Relaxed surfaces of InO2H (Pmn21)

Miller indices refer to the conventional cell with roughly a = 3.3 Å, b = 4.5 Å, c = 5.2 Å. A slab's termination, or an adsorbate's site, needn't be the most stable one. Unless it was free, the lattice is the bulk crystal's, which may come from another functional.

A (100) slab (8 H, 8 In and 16 O atoms), relaxed in r2SCAN+rVV10:
32
Lattice="4.5698 0 0 0 5.256 0 0 0 25.7737" pbc="T T F"
H 1.444 2.411 6.942
O 0.198 3.48 7.04
O 2.167 1.717 7.087
In 1.097 5.231 7.363
In 3.574 2.665 8.611
O 4.447 0.763 8.861
O 2.432 4.526 8.883
H 3.249 5.168 8.904
H 1.407 2.53 10.34
O 2.225 1.915 10.355
O 0.115 3.383 10.352
In 1.056 0.023 10.52
In 3.533 2.656 11.981
O 4.464 0.752 12.123
O 2.371 4.556 12.123
H 3.197 5.17 12.135
H 1.373 2.542 13.639
O 2.198 1.928 13.65
O 0.105 3.38 13.651
In 1.037 0.028 13.793
In 3.513 2.651 15.253
O 4.455 0.755 15.422
O 2.345 4.543 15.419
H 3.162 5.158 15.434
O 2.138 1.898 16.891
H 1.321 2.54 16.87
O 0.123 3.391 16.913
In 0.996 0.037 17.163
In 3.473 2.603 18.411
O 4.371 0.852 18.734
O 2.403 4.345 18.686
H 3.126 5.039 18.831

A (100) slab (12 H, 12 In and 24 O atoms), relaxed in r2SCAN+rVV10 with the first 16 atoms held:
48
Lattice="4.5698 0 0 0 5.256 0 0 0 32.3073" pbc="T T F"
In 1.035 0.004 13.704
O 2.208 1.913 13.704
H 1.392 2.518 13.704
O 0.101 3.359 13.704
O 4.469 0.731 15.337
In 3.534 2.632 15.337
O 2.362 4.541 15.337
H 3.177 5.146 15.337
In 1.035 0.004 16.97
O 2.208 1.913 16.97
H 1.392 2.518 16.97
O 0.101 3.359 16.97
O 4.469 0.731 18.604
In 3.534 2.632 18.604
O 2.362 4.541 18.604
H 3.177 5.146 18.604
H 1.433 2.405 6.936
O 0.181 3.471 7.035
O 2.155 1.71 7.078
In 1.083 5.224 7.328
In 3.564 2.659 8.62
O 4.436 0.755 8.83
O 2.419 4.519 8.852
H 3.235 5.161 8.871
O 2.222 1.908 10.365
H 1.406 2.52 10.355
O 0.099 3.374 10.362
In 1.049 0.013 10.474
In 3.533 2.649 12.02
O 4.452 0.739 12.074
O 2.369 4.544 12.077
H 3.194 5.163 12.081
O 2.2 1.916 20.23
H 1.376 2.535 20.226
O 0.117 3.367 20.234
In 1.037 0.021 20.287
In 3.521 2.641 21.833
O 4.47 0.746 21.945
O 2.348 4.536 21.942
H 3.164 5.148 21.952
H 1.335 2.533 23.436
O 2.151 1.891 23.455
O 0.134 3.383 23.478
In 1.006 0.031 23.687
In 3.487 2.596 24.979
O 2.415 4.338 25.229
O 4.388 0.843 25.273
H 3.137 5.033 25.371
